Relaxed structures: P21/c Ba3P14(010) on Pa-3 MgSe2(100)

2 cells of Ba3P14(010) on 3 of MgSe2(100), with [100] along [010]; the film is strained by −1.4% and −3.3% in the plane and +2.3% along its normal. The learned potential PET-MAD placed the film on the substrate, for up to three pairs of terminations. DFT then relaxed up to 6 Å on each side of the interface, with the rest of the substrate held and the rest of the film rigid, and the same atoms of each slab alone.

The interface (18 Ba, 36 Mg, 84 P and 72 Se atoms), relaxed in r2SCAN+rVV10:
210
Lattice="6.4411 0 0 0 19.3233 0 0 0 53.76" pbc="T T F"
Se 5.731 0.814 7.168
Se 3.928 4.031 7.164
Se 5.731 7.255 7.168
Se 3.928 10.472 7.164
Se 5.731 13.696 7.168
Se 3.928 16.913 7.164
Mg 3.337 0.027 8.094
Mg 6.322 3.251 8.095
Mg 3.337 6.468 8.094
Mg 6.322 9.692 8.095
Mg 3.337 12.909 8.094
Mg 6.322 16.133 8.095
Se 2.534 2.607 8.485
Se 0.686 5.831 8.488
Se 2.534 9.049 8.485
Se 0.686 12.272 8.488
Se 2.534 15.489 8.485
Se 0.686 18.713 8.488
Se 5.732 2.509 10.519
Se 3.929 5.727 10.52
Se 5.732 8.95 10.519
Se 3.929 12.168 10.52
Se 5.732 15.391 10.519
Se 3.929 18.609 10.52
Mg 3.185 3.2 11.111
Mg 0.034 6.424 11.114
Mg 3.185 9.642 11.111
Mg 0.034 12.865 11.114
Mg 3.185 16.083 11.111
Mg 0.034 19.306 11.114
Se 2.534 0.686 11.839
Se 0.686 3.907 11.839
Se 2.534 7.127 11.839
Se 0.686 10.348 11.839
Se 2.534 13.568 11.839
Se 0.686 16.789 11.839
Se 5.755 0.686 13.687
Se 3.907 3.907 13.687
Se 5.755 7.127 13.687
Se 3.907 10.348 13.687
Se 5.755 13.568 13.687
Se 3.907 16.789 13.687
Mg 3.22 0 14.373
Mg 0 3.22 14.373
Mg 3.22 6.441 14.373
Mg 0 9.662 14.373
Mg 3.22 12.882 14.373
Mg 0 16.103 14.373
Se 2.534 2.534 15.06
Se 0.686 5.755 15.06
Se 2.534 8.976 15.06
Se 0.686 12.196 15.06
Se 2.534 15.417 15.06
Se 0.686 18.637 15.06
Se 5.755 2.534 16.908
Se 3.907 5.755 16.908
Se 5.755 8.976 16.908
Se 3.907 12.196 16.908
Se 5.755 15.417 16.908
Se 3.907 18.637 16.908
Mg 0 0 17.594
Mg 3.22 3.22 17.594
Mg 0 6.441 17.594
Mg 3.22 9.662 17.594
Mg 0 12.882 17.594
Mg 3.22 16.103 17.594
Se 2.534 0.686 18.28
Se 0.686 3.907 18.28
Se 2.534 7.127 18.28
Se 0.686 10.348 18.28
Se 2.534 13.568 18.28
Se 0.686 16.789 18.28
Se 5.676 0.634 20.113
Se 3.999 10.353 20.073
Se 5.76 13.605 20.103
Se 3.848 16.866 20.112
Se 3.849 3.896 20.176
Se 5.825 7.13 20.188
Mg 3.297 6.425 20.8
Mg 0.08 9.663 20.828
Mg 3.252 12.865 20.757
Mg 6.344 16.166 20.84
Mg 3.141 0.059 20.902
Mg 6.28 3.129 20.968
Se 2.436 15.386 21.311
Se 2.642 8.972 21.442
Se 0.778 5.697 21.479
Se 0.71 12.229 21.462
Se 2.404 2.586 21.551
Se 0.598 18.665 21.569
Se 3.975 12.454 23.311
Se 5.681 2.625 23.441
Se 5.992 9.054 23.398
Se 5.679 15.466 23.474
Se 3.743 18.593 23.51
Mg 2.878 16.152 23.69
Mg 3.446 9.908 23.772
Se 4.174 5.784 23.921
Mg 0.367 6.543 23.917
Mg 0.16 12.915 23.946
Mg 6.273 0.194 24.072
Mg 3.248 2.944 24.083
Se 1.019 10.436 24.649
Se 2.753 7.601 24.735
Se 2.591 13.794 24.745
Se 2.344 0.577 24.928
Se 0.529 16.854 24.936
Se 1.451 4.552 25.423
P 5.707 12.922 26.32
P 5.364 0.537 26.743
P 4.558 2.57 26.77
P 6.249 4.015 26.887
P 4.058 11.601 26.884
P 5.086 9.699 27.201
Ba 3.946 6.179 27.338
Ba 4.61 15.576 27.287
P 0.728 12.497 27.816
P 0.47 0.856 28.196
P 1.158 2.976 28.229
P 0.215 10.424 28.475
P 4.234 3.056 28.894
P 3.866 12.633 28.86
Ba 3.397 0.01 29.541
P 5.847 12.2 29.627
P 6.096 2.278 29.724
P 0.587 6.551 29.704
P 0.686 16.122 29.686
Ba 3.215 9.697 29.766
P 2.639 6.557 30.385
P 2.726 16.185 30.386
P 6.097 17.836 30.672
P 6.031 8.219 30.77
P 5.866 15.741 31.539
Ba 1.987 3.564 31.579
P 5.833 6.083 31.573
Ba 1.908 13.171 31.568
P 1.09 18.847 31.913
P 1.02 9.182 32.055
P 2.336 7.452 32.396
P 2.336 17.114 32.396
P 4.063 1.231 32.591
P 4.063 10.893 32.591
P 0.841 6.066 33.184
P 0.841 15.727 33.184
P 5.554 2.621 33.375
P 5.554 12.283 33.375
P 4.295 4.378 33.789
P 4.295 14.04 33.789
P 2.644 1.29 34.223
Ba 5.131 8.317 34.2
P 2.644 10.951 34.223
Ba 5.131 17.978 34.2
P 2.883 3.389 35.065
P 2.883 13.051 35.065
P 5.93 1.669 35.332
P 5.93 11.33 35.332
P 3.908 1.674 36.054
P 3.908 11.335 36.054
Ba 0.021 4.744 36.204
Ba 0.021 14.405 36.204
P 2.589 7.806 36.373
P 2.589 17.468 36.373
P 0.563 7.814 37.091
P 0.563 17.475 37.091
P 3.604 6.08 37.353
P 3.604 15.742 37.353
Ba 1.363 1.156 38.223
P 3.843 8.177 38.215
Ba 1.363 10.818 38.223
P 3.843 17.838 38.215
P 2.187 5.088 38.624
P 2.187 14.75 38.624
P 0.93 6.846 39.046
P 0.93 16.508 39.046
P 5.646 3.411 39.236
P 5.646 13.073 39.236
P 2.418 8.235 39.839
P 2.418 17.897 39.839
P 4.157 2.021 40.024
P 4.157 11.682 40.024
P 5.413 0.26 40.442
P 5.413 9.922 40.442
Ba 4.592 5.997 40.829
Ba 4.592 15.659 40.829
P 0.628 3.361 40.877
P 0.628 13.022 40.877
P 0.413 1.24 41.706
P 0.413 10.902 41.706
P 3.756 2.958 41.997
P 3.756 12.619 41.997
P 5.784 2.945 42.684
P 5.784 12.606 42.684
Ba 3.24 9.474 42.77
Ba 3.24 19.136 42.77
P 0.625 6.622 43.122
P 0.625 16.283 43.122
P 2.71 6.53 43.684
P 2.71 16.191 43.684
P 6.177 8.342 44.275
P 6.177 18.003 44.275
Ba 1.726 3.713 44.684
Ba 1.726 13.375 44.684
P 5.974 6.286 45.153
P 5.974 15.947 45.153
P 1.34 9.268 45.346
P 1.34 18.929 45.346
P 2.564 7.472 45.695
P 2.564 17.133 45.695
P 1.075 6.142 46.618
P 1.075 15.804 46.618

The strained slab of P21/c Ba3P14(010) alone (18 Ba and 84 P atoms), relaxed in r2SCAN+rVV10:
102
Lattice="6.4411 0 0 0 19.3233 0 0 0 34.56" pbc="T T F"
P 5.407 3.355 6.887
P 5.407 13.016 6.887
P 3.905 2.037 7.777
P 3.905 11.698 7.777
P 5.129 0.252 8.147
P 5.129 9.914 8.147
P 0.493 3.228 8.377
P 0.493 12.889 8.377
Ba 4.74 5.771 8.79
Ba 4.74 15.433 8.79
P 0.27 1.186 9.264
P 0.27 10.848 9.263
P 3.729 2.997 9.799
P 3.728 12.659 9.799
P 5.801 2.915 10.41
P 5.8 12.577 10.41
Ba 3.201 0.06 10.695
Ba 3.201 9.722 10.695
P 0.675 6.615 10.804
P 0.674 16.277 10.804
P 2.703 6.581 11.497
P 2.703 16.243 11.497
P 6.061 8.311 11.787
P 6.061 17.973 11.787
Ba 1.861 3.543 12.606
P 5.836 6.189 12.623
Ba 1.861 13.204 12.606
P 5.836 15.85 12.623
P 1.035 9.268 13.085
P 1.035 18.93 13.086
P 2.316 7.522 13.468
P 2.316 17.184 13.468
P 4.042 1.3 13.663
P 4.042 10.962 13.663
P 0.821 6.135 14.256
P 0.821 15.797 14.256
P 5.533 2.691 14.447
P 5.533 12.352 14.447
P 4.274 4.448 14.861
P 4.274 14.109 14.861
P 2.623 1.359 15.295
Ba 5.111 8.386 15.272
P 2.623 11.021 15.295
Ba 5.111 18.048 15.272
P 2.863 3.459 16.137
P 2.863 13.121 16.137
P 5.91 1.738 16.404
P 5.91 11.4 16.404
P 3.887 1.743 17.126
P 3.887 11.405 17.126
Ba 0 4.813 17.276
Ba 0 14.475 17.276
P 2.568 7.876 17.445
P 2.568 17.538 17.445
P 0.542 7.883 18.163
P 0.542 17.545 18.163
P 3.583 6.15 18.425
P 3.583 15.812 18.425
Ba 1.343 1.226 19.295
P 3.822 8.246 19.287
Ba 1.343 10.888 19.295
P 3.822 17.908 19.287
P 2.167 5.158 19.696
P 2.167 14.819 19.696
P 0.91 6.916 20.119
P 0.91 16.577 20.119
P 5.625 3.481 20.308
P 5.625 13.142 20.308
P 2.397 8.305 20.911
P 2.397 17.966 20.911
P 4.136 2.09 21.096
P 4.136 11.752 21.096
P 5.392 0.33 21.514
P 5.392 9.991 21.514
P 0.608 3.43 21.949
Ba 4.571 6.067 21.901
P 0.608 13.092 21.949
Ba 4.571 15.729 21.901
P 0.393 1.31 22.778
P 0.393 10.971 22.778
P 3.736 3.027 23.069
P 3.736 12.689 23.069
P 5.763 3.014 23.756
Ba 3.22 9.544 23.842
P 5.763 12.676 23.756
Ba 3.22 19.206 23.842
P 0.604 6.691 24.194
P 0.604 16.353 24.194
P 2.689 6.599 24.756
P 2.689 16.261 24.756
P 6.157 8.411 25.347
P 6.157 18.073 25.347
Ba 1.706 3.783 25.756
Ba 1.706 13.444 25.756
P 5.954 6.356 26.225
P 5.954 16.017 26.225
P 1.319 9.337 26.418
P 1.319 18.999 26.418
P 2.543 7.541 26.767
P 2.543 17.203 26.767
P 1.054 6.212 27.69
P 1.054 15.873 27.69
